Relaxed surfaces of Mg2RhZn3 (R-3m)

Miller indices refer to the conventional cell with roughly a = 5.1 Å, c = 12.9 Å. A slab's termination, or an adsorbate's site, needn't be the most stable one. Unless it was free, the lattice is the bulk crystal's, which may come from another functional.

A (10-11) slab with O2H added as an adsorbate (HMg24O2Rh12Zn36), relaxed in RPBE with the first 42 atoms held:
75
Lattice="-10.3275 0 0 -5.1638 -9.1724 0 0 0 27.0274" pbc="T T F"
Zn -7.746 -3.272 5.901
Zn -2.582 -3.272 5.901
Mg -10.328 -4.625 6.745
Mg -5.164 -4.625 6.745
Mg -7.746 -0.098 6.735
Mg -2.582 -0.098 6.735
Zn -14.221 -6.937 7.877
Zn -11.598 -6.937 7.877
Zn -9.057 -6.937 7.877
Zn -6.434 -6.937 7.877
Rh -12.909 -4.614 8.028
Rh -7.746 -4.614 8.028
Zn -9.038 -2.278 8.035
Zn -6.453 -2.278 8.035
Zn -3.874 -2.278 8.035
Zn -1.289 -2.278 8.035
Rh -10.328 -9.171 8.136
Rh -5.164 -9.171 8.136
Mg -12.909 -9.117 9.694
Mg -7.746 -9.117 9.694
Mg -10.328 -4.55 9.686
Mg -5.164 -4.55 9.686
Zn -12.909 -6.212 10.093
Zn -7.746 -6.212 10.093
Zn -10.328 -1.57 10.175
Zn -5.164 -1.57 10.175
Mg -10.328 -7.767 10.694
Mg -5.164 -7.767 10.694
Mg -7.746 -3.177 10.71
Mg -2.582 -3.177 10.71
Zn -11.625 -5.432 12.233
Zn -9.031 -5.432 12.233
Zn -6.461 -5.432 12.233
Zn -3.867 -5.432 12.233
Rh -12.909 -7.719 12.264
Rh -7.746 -7.719 12.264
Rh -10.328 -3.133 12.264
Rh -5.164 -3.133 12.264
Zn -9.031 -0.834 12.294
Zn -6.461 -0.834 12.294
Zn -3.867 -0.834 12.294
Zn -1.297 -0.834 12.294
Mg -10.353 -7.674 13.79
Mg -5.152 -7.673 13.826
Mg -7.761 -3.051 13.813
Mg -2.588 -3.075 13.784
Zn -10.273 -4.685 14.307
Zn -5.178 -4.684 14.342
Zn -2.531 -0.066 14.448
Zn -7.83 -0.019 14.498
Mg -7.737 -6.349 14.797
Mg -5.169 -1.712 14.846
Mg -10.334 -1.714 15.005
Mg -12.918 -6.346 15.051
Rh -10.198 -6.289 16.305
Rh -5.348 -6.312 16.308
Zn -11.692 -4.029 16.281
Rh -2.642 -1.72 16.442
Zn -3.904 -4.094 16.498
Zn -9.017 -3.966 16.454
Zn -6.473 -3.951 16.49
Zn -11.542 -8.47 16.602
Zn -8.999 -8.542 16.605
Rh -7.762 -1.572 16.57
Zn -6.279 -8.696 16.769
Zn -14.07 -8.173 17.319
Mg -7.779 -6.203 17.744
Mg -5.159 -1.64 17.791
Mg -10.532 -2.228 18.108
Mg -11.612 -5.676 18.551
Zn -7.652 -2.93 18.65
Zn -2.84 -2.872 18.707
O -13.07 -6.965 18.912
O -11.499 -3.74 19.104
H -13.711 -6.853 19.632

A (21-31) slab with O added as an adsorbate (Mg48ORh24Zn72), relaxed in RPBE with the first 74 atoms held:
145
Lattice="10.526 0 0 0.5899 22.7066 0 0 0 24.3969" pbc="T T F"
Zn 4.332 5.091 6.032
Zn 9.595 5.091 6.032
Mg 4.189 9.709 6.424
Mg 9.452 9.709 6.424
Mg 1.858 21.119 6.38
Mg 7.121 21.119 6.38
Zn 2.728 7.173 6.648
Zn 7.991 7.173 6.648
Zn 5.699 18.531 6.627
Zn 10.962 18.531 6.627
Zn 1.099 1.684 6.747
Zn 6.362 1.684 6.747
Zn 4.056 12.985 6.758
Zn 9.319 12.985 6.758
Rh 5.397 7.22 7.044
Rh 10.66 7.22 7.044
Rh 3.078 18.641 7.016
Rh 8.341 18.641 7.016
Mg 4.265 15.939 7.343
Mg 9.528 15.939 7.343
Zn 1.584 9.305 7.413
Zn 6.847 9.305 7.413
Zn 4.516 20.696 7.384
Zn 9.779 20.696 7.384
Mg 1.467 4.59 7.489
Mg 6.73 4.59 7.489
Mg 3.947 2.673 7.918
Mg 9.211 2.673 7.918
Mg 1.592 13.941 7.893
Mg 6.855 13.941 7.893
Zn 1.668 16.879 8.184
Zn 6.931 16.879 8.184
Zn 2.689 0.103 8.314
Zn 7.952 0.103 8.314
Zn 0.342 11.395 8.337
Zn 5.605 11.395 8.337
Rh 0.039 0.001 8.404
Rh 5.302 0.001 8.404
Rh 2.96 11.319 8.443
Rh 8.223 11.319 8.443
Zn 3.991 5.72 8.536
Zn 9.254 5.72 8.536
Mg 1.939 20.053 9.103
Mg 7.202 20.053 9.103
Mg 4.243 8.686 9.184
Mg 9.506 8.686 9.184
Zn 1.389 2.085 9.334
Zn 6.652 2.085 9.334
Zn 4.318 13.406 9.328
Zn 9.581 13.406 9.328
Mg 4.339 18.183 9.444
Mg 9.602 18.183 9.444
Mg 1.391 6.836 9.578
Mg 6.654 6.836 9.578
Zn 4.492 21.218 10.024
Zn 9.755 21.218 10.024
Zn 1.55 9.812 10.054
Zn 6.813 9.812 10.054
Zn 3.015 15.514 10.073
Rh 5.652 15.521 10.061
Zn 8.278 15.514 10.073
Rh 10.915 15.521 10.061
Rh 2.72 4.183 10.174
Zn 5.35 4.168 10.169
Rh 7.983 4.183 10.174
Zn 10.613 4.168 10.169
Mg 4.037 1.518 10.779
Mg 9.3 1.518 10.779
Mg 1.704 12.859 10.755
Mg 6.967 12.859 10.755
Zn 1.746 17.634 10.79
Zn 7.009 17.634 10.79
Zn 4.107 6.247 11.107
Zn 9.37 6.247 11.107
Mg 9.423 11.027 11.103
Mg 1.815 22.364 11.116
Mg 7.078 22.364 11.117
Mg 4.162 10.992 11.229
Rh 3.135 19.698 11.719
Zn 5.769 19.714 11.725
Rh 8.398 19.702 11.716
Zn 11.03 19.713 11.726
Zn 2.849 8.379 11.845
Rh 5.464 8.353 11.834
Rh 10.728 8.361 11.843
Zn 4.289 14.089 11.834
Zn 1.355 2.662 11.87
Zn 6.621 2.668 11.873
Zn 8.091 8.362 11.853
Zn 9.547 14.054 11.852
Mg 9.727 17.045 12.314
Mg 4.466 17.051 12.317
Mg 1.496 5.696 12.448
Mg 6.774 5.728 12.474
Zn 6.831 10.488 12.549
Zn 1.551 10.484 12.559
Zn 4.465 21.794 12.56
Zn 9.726 21.795 12.56
Mg 1.608 15.195 12.707
Mg 6.882 15.211 12.703
Mg 3.91 3.824 12.792
Mg 9.169 3.834 12.795
Zn 1.872 18.164 13.358
Zn 7.138 18.164 13.355
Rh 5.223 1.171 13.492
Rh 10.487 1.167 13.492
Zn 5.538 12.518 13.471
Rh 8.18 12.519 13.512
Zn 10.819 12.511 13.546
Rh 2.923 12.559 13.473
Zn 2.571 1.07 13.576
Zn 7.835 1.067 13.581
Zn 4.17 6.929 13.666
Zn 9.412 7.024 13.745
Mg 9.573 9.98 13.92
Mg 1.908 21.203 13.97
Mg 7.17 21.2 13.971
Mg 4.445 9.856 14.24
Mg 4.394 19.296 14.404
Mg 9.654 19.292 14.401
Zn 1.323 3.181 14.512
Zn 6.602 3.174 14.519
Zn 4.297 14.569 14.493
Zn 9.558 14.583 14.472
Mg 1.58 7.928 14.558
Mg 6.779 7.879 14.761
Rh 0.471 16.666 14.847
Rh 5.733 16.662 14.847
Rh 2.758 5.23 14.888
Rh 8.019 5.243 14.901
Zn 1.893 10.853 15.115
Zn 4.759 22.194 15.147
Zn 10.02 22.191 15.145
Zn 7.12 11.034 15.221
Zn 3.144 16.714 15.24
Zn 8.402 16.707 15.245
Zn 5.389 5.309 15.298
Zn 10.661 5.353 15.273
Mg 3.989 2.742 15.517
Mg 9.254 2.755 15.519
O 5.978 9.525 15.48
Mg 1.695 14.186 15.471
Mg 6.953 14.186 15.466
Zn 1.526 18.792 15.863
Zn 6.789 18.791 15.857

A (21-31) slab with O added as an adsorbate (Mg48ORh24Zn72), relaxed in RPBE with the first 74 atoms held:
145
Lattice="10.526 0 0 0.5899 22.7066 0 0 0 24.3969" pbc="T T F"
Zn 4.332 5.091 6.032
Zn 9.595 5.091 6.032
Mg 4.189 9.709 6.424
Mg 9.452 9.709 6.424
Mg 1.858 21.119 6.38
Mg 7.121 21.119 6.38
Zn 2.728 7.173 6.648
Zn 7.991 7.173 6.648
Zn 5.699 18.531 6.627
Zn 10.962 18.531 6.627
Zn 1.099 1.684 6.747
Zn 6.362 1.684 6.747
Zn 4.056 12.985 6.758
Zn 9.319 12.985 6.758
Rh 5.397 7.22 7.044
Rh 10.66 7.22 7.044
Rh 3.078 18.641 7.016
Rh 8.341 18.641 7.016
Mg 4.265 15.939 7.343
Mg 9.528 15.939 7.343
Zn 1.584 9.305 7.413
Zn 6.847 9.305 7.413
Zn 4.516 20.696 7.384
Zn 9.779 20.696 7.384
Mg 1.467 4.59 7.489
Mg 6.73 4.59 7.489
Mg 3.947 2.673 7.918
Mg 9.211 2.673 7.918
Mg 1.592 13.941 7.893
Mg 6.855 13.941 7.893
Zn 1.668 16.879 8.184
Zn 6.931 16.879 8.184
Zn 2.689 0.103 8.314
Zn 7.952 0.103 8.314
Zn 0.342 11.395 8.337
Zn 5.605 11.395 8.337
Rh 0.039 0.001 8.404
Rh 5.302 0.001 8.404
Rh 2.96 11.319 8.443
Rh 8.223 11.319 8.443
Zn 3.991 5.72 8.536
Zn 9.254 5.72 8.536
Mg 1.939 20.053 9.103
Mg 7.202 20.053 9.103
Mg 4.243 8.686 9.184
Mg 9.506 8.686 9.184
Zn 1.389 2.085 9.334
Zn 6.652 2.085 9.334
Zn 4.318 13.406 9.328
Zn 9.581 13.406 9.328
Mg 4.339 18.183 9.444
Mg 9.602 18.183 9.444
Mg 1.391 6.836 9.578
Mg 6.654 6.836 9.578
Zn 4.492 21.218 10.024
Zn 9.755 21.218 10.024
Zn 1.55 9.812 10.054
Zn 6.813 9.812 10.054
Zn 3.015 15.514 10.073
Rh 5.652 15.521 10.061
Zn 8.278 15.514 10.073
Rh 10.915 15.521 10.061
Rh 2.72 4.183 10.174
Zn 5.35 4.168 10.169
Rh 7.983 4.183 10.174
Zn 10.613 4.168 10.169
Mg 4.037 1.518 10.779
Mg 9.3 1.518 10.779
Mg 1.704 12.859 10.755
Mg 6.967 12.859 10.755
Zn 1.746 17.634 10.79
Zn 7.009 17.634 10.79
Zn 4.107 6.247 11.107
Zn 9.37 6.247 11.107
Mg 4.151 11.019 11.138
Mg 9.416 11.022 11.14
Mg 1.81 22.358 11.138
Mg 7.077 22.372 11.1
Rh 3.12 19.695 11.741
Zn 5.768 19.708 11.709
Zn 11.031 19.709 11.701
Zn 2.84 8.368 11.821
Rh 5.47 8.357 11.837
Zn 8.103 8.367 11.822
Rh 10.728 8.359 11.835
Zn 4.307 14.06 11.84
Zn 9.569 14.066 11.839
Rh 8.417 19.705 11.756
Zn 1.367 2.662 11.87
Zn 6.63 2.652 11.876
Mg 4.471 17.029 12.311
Mg 9.743 17.045 12.327
Mg 6.78 5.693 12.449
Mg 1.516 5.704 12.452
Zn 1.536 10.473 12.563
Zn 6.804 10.476 12.569
Zn 4.45 21.791 12.564
Zn 9.72 21.831 12.565
Mg 1.625 15.18 12.713
Mg 6.885 15.19 12.709
Mg 3.914 3.826 12.794
Mg 9.174 3.827 12.793
Zn 1.899 18.108 13.364
Zn 7.148 18.151 13.361
Rh 5.216 1.176 13.496
Rh 10.464 1.214 13.471
Rh 2.907 12.547 13.452
Rh 8.156 12.568 13.458
Zn 7.825 1.039 13.633
Zn 2.557 1.053 13.595
Zn 5.513 12.484 13.563
Zn 10.777 12.479 13.554
Zn 4.19 6.996 13.71
Zn 9.455 6.996 13.712
Mg 7.126 21.196 13.91
Mg 4.265 9.931 13.995
Mg 9.534 9.933 13.997
Mg 1.879 21.166 13.996
Mg 4.418 19.272 14.369
Mg 9.697 19.298 14.42
Zn 1.338 3.205 14.493
Zn 6.598 3.185 14.511
Mg 6.858 7.939 14.548
Zn 4.267 14.585 14.485
Zn 9.544 14.579 14.48
Mg 1.594 7.942 14.554
Rh 5.736 16.653 14.844
Rh 2.782 5.244 14.889
Rh 8.038 5.242 14.885
Rh 0.488 16.635 14.855
Zn 1.808 10.882 15.132
Zn 7.081 10.89 15.139
Zn 4.757 22.173 15.143
Zn 0.158 5.357 15.289
Zn 5.422 5.352 15.283
Zn 3.131 16.722 15.295
Zn 8.422 16.725 15.272
Zn 10.215 22.379 15.296
O 11.027 20.513 15.375
Mg 3.994 2.76 15.516
Mg 9.257 2.779 15.528
Mg 1.676 14.142 15.473
Mg 6.936 14.18 15.475
Zn 6.79 18.803 15.849
Zn 1.465 18.737 15.972

A (21-31) slab with O2H added as an adsorbate (HMg48O2Rh24Zn72), relaxed in RPBE with the first 74 atoms held:
147
Lattice="10.526 0 0 0.5899 22.7066 0 0 0 24.3969" pbc="T T F"
Zn 4.332 5.091 6.032
Zn 9.595 5.091 6.032
Mg 4.189 9.709 6.424
Mg 9.452 9.709 6.424
Mg 1.858 21.119 6.38
Mg 7.121 21.119 6.38
Zn 2.728 7.173 6.648
Zn 7.991 7.173 6.648
Zn 5.699 18.531 6.627
Zn 10.962 18.531 6.627
Zn 1.099 1.684 6.747
Zn 6.362 1.684 6.747
Zn 4.056 12.985 6.758
Zn 9.319 12.985 6.758
Rh 5.397 7.22 7.044
Rh 10.66 7.22 7.044
Rh 3.078 18.641 7.016
Rh 8.341 18.641 7.016
Mg 4.265 15.939 7.343
Mg 9.528 15.939 7.343
Zn 1.584 9.305 7.413
Zn 6.847 9.305 7.413
Zn 4.516 20.696 7.384
Zn 9.779 20.696 7.384
Mg 1.467 4.59 7.489
Mg 6.73 4.59 7.489
Mg 3.947 2.673 7.918
Mg 9.211 2.673 7.918
Mg 1.592 13.941 7.893
Mg 6.855 13.941 7.893
Zn 1.668 16.879 8.184
Zn 6.931 16.879 8.184
Zn 2.689 0.103 8.314
Zn 7.952 0.103 8.314
Zn 0.342 11.395 8.337
Zn 5.605 11.395 8.337
Rh 0.039 0.001 8.404
Rh 5.302 0.001 8.404
Rh 2.96 11.319 8.443
Rh 8.223 11.319 8.443
Zn 3.991 5.72 8.536
Zn 9.254 5.72 8.536
Mg 1.939 20.053 9.103
Mg 7.202 20.053 9.103
Mg 4.243 8.686 9.184
Mg 9.506 8.686 9.184
Zn 1.389 2.085 9.334
Zn 6.652 2.085 9.334
Zn 4.318 13.406 9.328
Zn 9.581 13.406 9.328
Mg 4.339 18.183 9.444
Mg 9.602 18.183 9.444
Mg 1.391 6.836 9.578
Mg 6.654 6.836 9.578
Zn 4.492 21.218 10.024
Zn 9.755 21.218 10.024
Zn 1.55 9.812 10.054
Zn 6.813 9.812 10.054
Zn 3.015 15.514 10.073
Rh 5.652 15.521 10.061
Zn 8.278 15.514 10.073
Rh 10.915 15.521 10.061
Rh 2.72 4.183 10.174
Zn 5.35 4.168 10.169
Rh 7.983 4.183 10.174
Zn 10.613 4.168 10.169
Mg 4.037 1.518 10.779
Mg 9.3 1.518 10.779
Mg 1.704 12.859 10.755
Mg 6.967 12.859 10.755
Zn 1.746 17.634 10.79
Zn 7.009 17.634 10.79
Zn 4.107 6.247 11.107
Zn 9.37 6.247 11.107
Mg 4.144 11.019 11.128
Mg 9.418 11.017 11.125
Mg 1.814 22.363 11.118
Mg 7.077 22.363 11.118
Rh 3.132 19.695 11.724
Zn 5.766 19.711 11.726
Rh 8.394 19.697 11.721
Zn 11.027 19.71 11.727
Zn 2.838 8.365 11.805
Rh 5.464 8.357 11.84
Zn 8.101 8.363 11.813
Rh 10.729 8.361 11.836
Zn 4.322 14.088 11.827
Zn 9.559 14.081 11.831
Zn 1.359 2.66 11.872
Zn 6.621 2.66 11.873
Mg 4.459 17.047 12.313
Mg 9.742 17.035 12.316
Mg 1.513 5.693 12.446
Mg 6.778 5.694 12.447
Zn 6.802 10.469 12.567
Zn 4.462 21.794 12.561
Zn 9.728 21.793 12.561
Zn 1.552 10.441 12.66
Mg 6.88 15.2 12.707
Mg 3.914 3.825 12.793
Mg 9.176 3.824 12.791
Mg 1.622 15.133 12.813
Rh 2.924 12.547 13.357
Rh 8.168 12.559 13.447
Zn 1.861 18.149 13.36
Zn 7.128 18.15 13.36
Rh 5.225 1.17 13.499
Rh 10.488 1.172 13.498
Zn 5.524 12.489 13.53
Zn 10.803 12.499 13.481
Zn 2.573 1.068 13.585
Zn 7.837 1.067 13.582
Zn 4.188 7.002 13.711
Zn 9.45 7.006 13.716
Mg 4.246 9.957 13.98
Mg 9.517 9.952 13.963
Mg 1.906 21.198 13.972
Mg 7.171 21.193 13.972
Mg 4.379 19.281 14.399
Mg 9.647 19.278 14.401
Zn 1.341 3.185 14.516
Zn 6.605 3.18 14.519
Mg 1.591 7.943 14.527
Mg 6.85 7.943 14.539
Zn 4.229 14.552 14.472
Zn 9.539 14.575 14.463
Rh 5.699 16.641 14.838
Rh 2.777 5.244 14.88
Rh 8.04 5.241 14.877
Rh 0.446 16.657 14.858
Zn 7.085 10.903 15.131
Zn 4.763 22.189 15.147
Zn 10.021 22.187 15.145
Zn 1.891 11.011 15.248
Zn 5.42 5.348 15.27
Zn 0.156 5.353 15.272
Zn 3.105 16.683 15.252
Zn 8.38 16.691 15.259
Mg 4 2.762 15.518
Mg 9.263 2.762 15.517
Mg 6.917 14.168 15.466
Mg 1.608 14.079 15.698
Zn 1.511 18.782 15.868
Zn 6.762 18.761 15.866
O 1.197 12.32 16.707
O 2.336 13.063 17.471
H 1.896 13.167 18.336

A (21-31) slab with O2H added as an adsorbate (HMg48O2Rh24Zn72), relaxed in RPBE with the first 74 atoms held:
147
Lattice="10.526 0 0 0.5899 22.7066 0 0 0 24.3969" pbc="T T F"
Zn 4.332 5.091 6.032
Zn 9.595 5.091 6.032
Mg 4.189 9.709 6.424
Mg 9.452 9.709 6.424
Mg 1.858 21.119 6.38
Mg 7.121 21.119 6.38
Zn 2.728 7.173 6.648
Zn 7.991 7.173 6.648
Zn 5.699 18.531 6.627
Zn 10.962 18.531 6.627
Zn 1.099 1.684 6.747
Zn 6.362 1.684 6.747
Zn 4.056 12.985 6.758
Zn 9.319 12.985 6.758
Rh 5.397 7.22 7.044
Rh 10.66 7.22 7.044
Rh 3.078 18.641 7.016
Rh 8.341 18.641 7.016
Mg 4.265 15.939 7.343
Mg 9.528 15.939 7.343
Zn 1.584 9.305 7.413
Zn 6.847 9.305 7.413
Zn 4.516 20.696 7.384
Zn 9.779 20.696 7.384
Mg 1.467 4.59 7.489
Mg 6.73 4.59 7.489
Mg 3.947 2.673 7.918
Mg 9.211 2.673 7.918
Mg 1.592 13.941 7.893
Mg 6.855 13.941 7.893
Zn 1.668 16.879 8.184
Zn 6.931 16.879 8.184
Zn 2.689 0.103 8.314
Zn 7.952 0.103 8.314
Zn 0.342 11.395 8.337
Zn 5.605 11.395 8.337
Rh 0.039 0.001 8.404
Rh 5.302 0.001 8.404
Rh 2.96 11.319 8.443
Rh 8.223 11.319 8.443
Zn 3.991 5.72 8.536
Zn 9.254 5.72 8.536
Mg 1.939 20.053 9.103
Mg 7.202 20.053 9.103
Mg 4.243 8.686 9.184
Mg 9.506 8.686 9.184
Zn 1.389 2.085 9.334
Zn 6.652 2.085 9.334
Zn 4.318 13.406 9.328
Zn 9.581 13.406 9.328
Mg 4.339 18.183 9.444
Mg 9.602 18.183 9.444
Mg 1.391 6.836 9.578
Mg 6.654 6.836 9.578
Zn 4.492 21.218 10.024
Zn 9.755 21.218 10.024
Zn 1.55 9.812 10.054
Zn 6.813 9.812 10.054
Zn 3.015 15.514 10.073
Rh 5.652 15.521 10.061
Zn 8.278 15.514 10.073
Rh 10.915 15.521 10.061
Rh 2.72 4.183 10.174
Zn 5.35 4.168 10.169
Rh 7.983 4.183 10.174
Zn 10.613 4.168 10.169
Mg 4.037 1.518 10.779
Mg 9.3 1.518 10.779
Mg 1.704 12.859 10.755
Mg 6.967 12.859 10.755
Zn 1.746 17.634 10.79
Zn 7.009 17.634 10.79
Zn 4.107 6.247 11.107
Zn 9.37 6.247 11.107
Mg 4.137 11.024 11.13
Mg 9.426 11.023 11.121
Mg 1.815 22.364 11.116
Mg 7.078 22.363 11.116
Rh 3.134 19.698 11.719
Zn 5.767 19.712 11.725
Rh 8.396 19.697 11.72
Zn 11.03 19.713 11.725
Zn 2.838 8.365 11.791
Rh 5.463 8.358 11.837
Zn 8.095 8.36 11.811
Rh 10.727 8.362 11.844
Zn 4.312 14.08 11.832
Zn 9.559 14.076 11.831
Zn 1.361 2.659 11.872
Zn 6.623 2.661 11.872
Mg 4.461 17.047 12.315
Mg 9.736 17.041 12.314
Mg 1.516 5.681 12.44
Mg 6.782 5.691 12.445
Zn 6.795 10.475 12.56
Zn 4.466 21.794 12.56
Zn 9.729 21.794 12.559
Zn 1.564 10.433 12.696
Mg 6.875 15.199 12.706
Mg 3.918 3.82 12.791
Mg 9.18 3.823 12.791
Mg 1.622 15.166 12.763
Rh 2.903 12.569 13.408
Zn 1.868 18.158 13.357
Zn 7.132 18.156 13.358
Rh 5.227 1.171 13.496
Rh 10.489 1.171 13.498
Zn 5.519 12.488 13.539
Zn 10.805 12.496 13.51
Rh 8.175 12.554 13.454
Zn 2.576 1.067 13.582
Zn 7.84 1.068 13.58
Zn 4.199 6.988 13.701
Zn 9.455 6.998 13.715
Mg 9.494 9.94 13.927
Mg 4.261 9.93 13.964
Mg 1.908 21.2 13.97
Mg 7.173 21.197 13.97
Mg 4.385 19.287 14.4
Mg 9.651 19.286 14.4
Zn 1.345 3.178 14.521
Zn 6.608 3.177 14.52
Mg 1.616 7.915 14.508
Mg 6.858 7.934 14.546
Zn 4.251 14.56 14.486
Zn 9.541 14.581 14.458
Rh 0.448 16.668 14.847
Rh 5.714 16.651 14.841
Rh 2.785 5.236 14.874
Rh 8.044 5.237 14.875
Zn 7.1 10.885 15.123
Zn 4.767 22.188 15.145
Zn 10.023 22.186 15.145
Zn 3.118 16.698 15.243
Zn 0.162 5.347 15.27
Zn 5.426 5.342 15.273
Zn 2.018 11.032 15.287
Zn 8.387 16.699 15.259
Mg 4.004 2.756 15.518
Mg 9.266 2.76 15.518
Mg 6.93 14.173 15.462
Mg 1.654 14.133 15.585
Zn 1.518 18.788 15.864
Zn 6.773 18.776 15.864
O 1.335 11.477 17.056
O 1.417 12.988 17.305
H 0.635 13.094 17.876

A (11-23) slab with O added as an adsorbate (Mg32ORh16Zn48), relaxed in RPBE with the first 50 atoms held:
97
Lattice="10.526 0 0 -0.1966 17.1553 0 0 0 23.2142" pbc="T T F"
Zn 1.361 15.113 6
Zn 6.624 15.113 6
Zn 1.432 0.319 6.83
Zn 6.695 0.319 6.83
Mg 4.075 2.152 6.917
Mg 9.338 2.152 6.917
Mg 1.344 10.589 6.942
Mg 6.607 10.589 6.942
Zn 5.099 13.2 6.854
Zn 10.362 13.2 6.854
Zn 2.656 4.88 6.993
Zn 7.919 4.88 6.993
Zn 3.789 8.634 7.037
Zn 9.052 8.634 7.037
Mg 3.774 15.951 7.233
Mg 9.037 15.951 7.233
Rh 2.436 13.205 7.262
Rh 7.699 13.205 7.262
Rh 5.196 4.74 7.362
Rh 10.459 4.74 7.362
Mg 1.118 7.341 7.411
Mg 6.381 7.341 7.411
Zn 1.399 2.728 7.979
Zn 6.662 2.728 7.979
Zn 3.911 11.197 8.024
Zn 9.174 11.197 8.024
Mg 1.309 15.132 9.011
Mg 6.572 15.132 9.011
Zn 0.149 0.706 9.079
Zn 5.412 0.706 9.079
Rh 2.771 0.791 9.142
Rh 8.035 0.791 9.142
Mg 3.987 6.557 9.127
Mg 9.25 6.557 9.127
Rh -0.007 9.301 9.241
Rh 5.256 9.301 9.241
Zn 3.965 13.56 9.247
Zn 9.228 13.56 9.247
Zn 2.618 9.308 9.261
Zn 7.881 9.308 9.261
Zn 1.371 4.989 9.391
Zn 6.634 4.989 9.391
Mg 1.227 12.096 9.548
Mg 6.49 12.096 9.548
Mg 3.946 3.553 9.573
Mg 9.209 3.553 9.573
Zn 3.909 15.952 10.258
Zn 9.172 15.952 10.258
Zn 1.354 7.363 10.456
Zn 6.617 7.363 10.456
Mg 1.51 2.616 11.132
Mg 6.772 2.602 11.14
Mg 9.284 11.202 11.157
Mg 4.04 11.264 11.227
Zn 4.079 1.154 11.333
Zn 9.339 1.176 11.321
Zn 2.647 14.004 11.433
Zn 7.914 13.984 11.417
Zn 1.29 9.724 11.469
Zn 6.546 9.757 11.478
Rh 0.036 14.047 11.544
Rh 5.272 14.027 11.461
Rh 2.683 5.369 11.567
Rh 7.948 5.366 11.571
Zn 0.04 5.458 11.631
Zn 5.307 5.463 11.631
Mg 6.492 16.742 11.607
Mg 1.253 16.776 11.564
Mg 3.952 8.192 11.699
Mg 9.204 8.174 11.708
Zn 1.343 12.064 12.601
Zn 4.06 3.447 12.724
Zn 9.315 3.433 12.737
Zn 6.575 12.137 12.714
Rh 0.266 1.422 13.342
Mg 9.382 16.003 13.294
Rh 5.494 1.422 13.365
Mg 1.481 7.365 13.48
Mg 6.738 7.369 13.481
Rh 2.816 10.116 13.454
Rh 8.08 10.126 13.455
Mg 4.172 15.917 13.495
Zn 6.818 14.668 13.631
Zn 2.793 1.319 13.72
Zn 8.044 1.288 13.719
Zn 1.32 14.631 13.719
Mg 1.37 4.029 13.794
Mg 6.635 4.016 13.797
Mg 9.173 12.712 13.766
Zn 9.283 5.842 13.883
Zn 4.022 5.857 13.877
Zn 0.161 10.125 13.878
Zn 5.411 10.135 13.882
Mg 3.863 12.806 13.91
O 3.101 14.552 14.435
Zn 3.89 8.215 14.721
Zn 9.152 8.208 14.705

A (11-23) slab with O added as an adsorbate (Mg32ORh16Zn48), relaxed in RPBE with the first 50 atoms held:
97
Lattice="10.526 0 0 -0.1966 17.1553 0 0 0 23.2142" pbc="T T F"
Zn 1.361 15.113 6
Zn 6.624 15.113 6
Zn 1.432 0.319 6.83
Zn 6.695 0.319 6.83
Mg 4.075 2.152 6.917
Mg 9.338 2.152 6.917
Mg 1.344 10.589 6.942
Mg 6.607 10.589 6.942
Zn 5.099 13.2 6.854
Zn 10.362 13.2 6.854
Zn 2.656 4.88 6.993
Zn 7.919 4.88 6.993
Zn 3.789 8.634 7.037
Zn 9.052 8.634 7.037
Mg 3.774 15.951 7.233
Mg 9.037 15.951 7.233
Rh 2.436 13.205 7.262
Rh 7.699 13.205 7.262
Rh 5.196 4.74 7.362
Rh 10.459 4.74 7.362
Mg 1.118 7.341 7.411
Mg 6.381 7.341 7.411
Zn 1.399 2.728 7.979
Zn 6.662 2.728 7.979
Zn 3.911 11.197 8.024
Zn 9.174 11.197 8.024
Mg 1.309 15.132 9.011
Mg 6.572 15.132 9.011
Zn 0.149 0.706 9.079
Zn 5.412 0.706 9.079
Rh 2.771 0.791 9.142
Rh 8.035 0.791 9.142
Mg 3.987 6.557 9.127
Mg 9.25 6.557 9.127
Rh -0.007 9.301 9.241
Rh 5.256 9.301 9.241
Zn 3.965 13.56 9.247
Zn 9.228 13.56 9.247
Zn 2.618 9.308 9.261
Zn 7.881 9.308 9.261
Zn 1.371 4.989 9.391
Zn 6.634 4.989 9.391
Mg 1.227 12.096 9.548
Mg 6.49 12.096 9.548
Mg 3.946 3.553 9.573
Mg 9.209 3.553 9.573
Zn 3.909 15.952 10.258
Zn 9.172 15.952 10.258
Zn 1.354 7.363 10.456
Zn 6.617 7.363 10.456
Mg 6.754 2.595 11.124
Mg 1.512 2.66 11.209
Mg 4.034 11.206 11.177
Mg 9.31 11.238 11.155
Zn 9.351 1.146 11.322
Zn 4.071 1.18 11.329
Zn 7.9 14.022 11.449
Rh 2.699 5.375 11.549
Zn 1.29 9.734 11.484
Zn 6.56 9.76 11.468
Rh 0.005 14.004 11.475
Zn 2.643 14.006 11.453
Rh 5.265 14.026 11.487
Zn 0.037 5.448 11.598
Zn 5.316 5.427 11.591
Rh 7.974 5.389 11.626
Mg 1.272 16.773 11.584
Mg 6.525 16.757 11.586
Mg 3.938 8.161 11.716
Mg 9.198 8.213 11.703
Zn 9.285 3.407 12.664
Zn 1.353 12.098 12.687
Zn 6.596 12.14 12.7
Zn 4.019 3.448 12.765
Mg 4.131 15.981 13.308
Mg 9.411 15.979 13.31
Rh 5.507 1.427 13.354
Rh 0.24 1.456 13.361
Mg 6.708 7.352 13.435
Rh 8.104 10.177 13.441
Rh 2.799 10.081 13.482
Mg 1.546 7.253 13.622
Zn 8.049 1.272 13.734
Zn 1.466 14.664 13.673
Zn 6.75 14.707 13.684
Zn 2.776 1.298 13.753
Mg 6.625 3.986 13.795
Mg 3.9 12.716 13.785
Mg 9.183 12.749 13.77
Mg 1.319 4.123 13.935
Zn 4.134 5.845 13.859
Zn 9.144 5.933 13.948
Zn 0.148 10.053 13.863
Zn 5.424 10.151 13.862
O 0.493 5.824 14.489
Zn 3.994 8.202 14.697
Zn 8.781 8.401 15.001
